Relaxed surfaces of Cs2NaGaF6 (Fm-3m)

Miller indices refer to the conventional cell with roughly a = 8.7 Å. A slab's termination, or an adsorbate's site, needn't be the most stable one. Unless it was free, the lattice is the bulk crystal's, which may come from another functional.

A (111) slab (12 Cs, 36 F, 6 Ga and 6 Na atoms), relaxed in r2SCAN:
60
Lattice="6.1341 0 0 0 10.6245 0 0 0 31.4054" pbc="T T F"
Na 0 3.552 8.744
Cs 0 7.276 9.349
Cs 3.067 1.592 9.429
F 1.721 4.478 9.515
F 4.413 4.478 9.515
F 0 1.624 9.613
F 3.067 6.802 9.555
F 1.332 9.91 9.657
F 4.802 9.91 9.657
Ga 3.067 5.294 10.625
Ga 0 0.028 10.73
F 3.067 3.718 11.721
F 1.687 6.058 11.74
F 4.447 6.058 11.74
F 1.356 0.839 11.831
F 4.778 0.839 11.831
F 0 9.071 11.848
Cs 3.067 8.823 11.85
Cs 0 3.562 12.031
Na 3.067 1.746 13.221
Na 0 7.108 13.18
Cs 3.067 5.325 14.413
Cs 0 10.613 14.464
F 1.36 2.761 14.603
F 4.774 2.761 14.603
F 0 5.109 14.596
F 1.714 8.07 14.59
F 4.42 8.07 14.59
F 3.067 10.421 14.601
Ga 0 3.542 15.703
Ga 3.067 8.854 15.703
F 0 1.974 16.809
F 1.36 4.322 16.802
F 4.774 4.322 16.802
F 3.067 7.287 16.805
F 1.714 9.638 16.815
F 4.42 9.638 16.815
Cs 0 7.094 16.941
Cs 3.067 1.758 16.992
Na 3.067 5.337 18.184
Na 0 10.6 18.226
Cs 0 3.521 19.374
F 1.356 6.244 19.574
F 4.778 6.244 19.574
F 0 8.637 19.557
Cs 3.067 8.885 19.555
F 1.687 1.025 19.665
F 4.447 1.025 19.665
F 3.067 3.365 19.684
Ga 0 7.055 20.676
Ga 3.067 1.789 20.78
F 1.332 7.798 21.748
F 4.802 7.798 21.748
F 0 5.459 21.792
F 3.067 0.281 21.85
F 1.721 2.605 21.89
F 4.413 2.605 21.89
Cs 3.067 5.491 21.977
Cs 0 10.432 22.057
Na 0 3.531 22.661

A (111) slab (6 Cs, 18 F, 3 Ga and 3 Na atoms), relaxed in r2SCAN with the first 10 atoms held:
30
Lattice="6.1341 0 0 -3.067 5.3123 0 0 0 30.1532" pbc="T T F"
Na 3.067 1.771 13.198
Cs 0 0 14.451
F -1.356 2.759 14.596
F 1.356 2.759 14.596
F 0 5.107 14.596
Ga 0 3.542 15.703
F 0 1.976 16.81
F -1.356 4.324 16.81
F 1.356 4.324 16.81
Cs 3.067 1.771 16.955
Na 0 3.542 8.693
F 0 1.543 9.369
Cs 3.067 1.771 9.366
F -1.73 4.541 9.369
F 1.73 4.541 9.369
Ga 0 0 10.527
F 1.375 0.794 11.557
F 4.759 0.794 11.557
F 3.067 3.724 11.557
Cs 0 3.542 12.155
Na 0 0 18.485
F 1.721 0.994 19.491
F 4.413 0.994 19.491
F 3.067 3.325 19.491
Cs 0 3.542 19.655
Ga 3.067 1.771 20.685
F 3.067 0.221 21.716
F 1.725 2.546 21.716
F 4.409 2.546 21.716
Cs 0 0 22.258

A (100) slab (6 Cs, 18 F, 3 Ga and 3 Na atoms), relaxed in r2SCAN with the first 10 atoms held:
30
Lattice="6.1341 0 0 0 6.1341 0 0 0 27.4751" pbc="T T F"
F 3.067 3.067 12.527
Cs 3.067 0 12.779
Cs 0 3.067 12.779
F 0 0 13.03
Ga 0 0 14.948
F 1.356 1.356 14.948
F 4.778 1.356 14.948
Na 3.067 3.067 14.948
F 1.356 4.778 14.948
F 4.778 4.778 14.948
F 0 0 8.359
Cs 3.067 0 8.427
Cs 0 3.067 8.427
F 3.067 3.067 8.706
Na 0 0 10.584
F 1.713 1.713 10.597
F 4.421 1.713 10.597
Ga 3.067 3.067 10.612
F 1.713 4.421 10.597
F 4.421 4.421 10.597
F 0 0 16.876
Cs 3.067 0 17.149
Cs 0 3.067 17.149
F 3.067 3.067 17.215
Ga 3.067 3.067 19.086
Na 0 0 19.313
F 1.761 1.761 19.312
F 4.373 1.761 19.312
F 1.761 4.373 19.312
F 4.373 4.373 19.312

A (110) slab (8 Cs, 24 F, 4 Ga and 4 Na atoms), relaxed in r2SCAN:
40
Lattice="6.1341 0 0 0 8.6749 0 0 0 28.2925" pbc="T T F"
F 1.364 0 8.343
F 4.77 0 8.343
Cs 3.067 2.066 9.35
Cs 3.067 6.608 9.35
Ga 0 0 9.579
F 0 1.987 9.652
F 0 6.688 9.652
Na 0 4.337 9.907
F 1.355 0 10.976
F 4.779 0 10.976
F 1.745 4.337 11.178
F 4.389 4.337 11.178
F 3.067 2.423 12.542
F 3.067 6.252 12.542
Na 3.067 0 12.572
Ga 3.067 4.337 12.556
Cs 0 2.133 12.657
Cs 0 6.542 12.657
F 1.709 4.337 13.904
F 4.425 4.337 13.904
F 1.358 0 14.389
F 4.776 0 14.389
Cs 3.067 2.205 15.636
Cs 3.067 6.47 15.636
Ga 0 0 15.736
Na 0 4.337 15.721
F 0 1.914 15.75
F 0 6.761 15.75
F 1.322 0 17.114
F 4.812 0 17.114
F 1.712 4.337 17.316
F 4.422 4.337 17.316
Na 3.067 0 18.386
F 3.067 2.35 18.64
F 3.067 6.325 18.64
Ga 3.067 4.337 18.714
Cs 0 2.271 18.942
Cs 0 6.404 18.942
F 1.703 4.337 19.95
F 4.431 4.337 19.95

A (210) slab (12 Cs, 36 F, 6 Ga and 6 Na atoms), relaxed in r2SCAN with the first 24 atoms held:
60
Lattice="8.6749 0 0 -4.3374 9.6988 0 0 0 28.651" pbc="T T F"
F 0 8.616 12.07
F 4.337 5.594 12.702
Cs 2.169 0.97 12.814
Cs 6.506 0.97 12.814
F 0 6.044 12.927
F 4.337 3.022 13.559
F -1.917 7.759 13.784
Ga 0 7.759 13.784
F 1.917 7.759 13.784
Na 4.337 7.759 13.784
F 0 2.797 14.009
F 0 9.474 14.642
Cs -2.169 4.849 14.754
Cs 2.169 4.849 14.754
F 0 0.225 14.867
F 0 6.902 15.499
Ga 0 1.94 15.724
F 1.917 1.94 15.724
Na 4.337 1.94 15.724
F 6.758 1.94 15.724
F 4.337 6.677 15.949
F 0 3.655 16.582
Cs -2.169 8.729 16.694
Cs 2.169 8.729 16.694
F 0 1.04 8.32
Cs 2.035 3.013 8.968
Cs 6.64 3.013 8.968
F 4.337 8.079 9.122
Ga 0 0.046 9.894
F 1.994 0.092 9.942
F 6.681 0.092 9.942
F 0 4.817 9.852
F 4.337 4.68 10.142
Na 4.337 0.119 10.24
Cs -2.197 6.762 10.722
Cs 2.197 6.762 10.722
F 0 1.743 10.838
F 4.337 2.176 10.941
F 4.337 8.882 11.636
F 2.426 3.865 11.841
F 6.249 3.865 11.841
Na 0 3.91 11.899
Ga 4.337 3.884 11.856
F 4.337 4.066 16.781
F 0 1.118 17.485
Na 0 6.009 17.542
F -2.385 5.781 17.607
F 2.385 5.781 17.607
Ga 4.337 5.81 17.666
F 4.337 0.973 17.765
F 4.337 7.523 18.432
Cs 2.237 3.015 18.789
Cs 6.438 3.015 18.789
F 0 8.012 18.818
F 4.337 4.915 19.282
Ga 4.337 0.061 19.394
Na 4.337 9.42 19.365
F 2.444 0 19.52
F 6.231 0 19.52
F 4.337 1.459 20.534
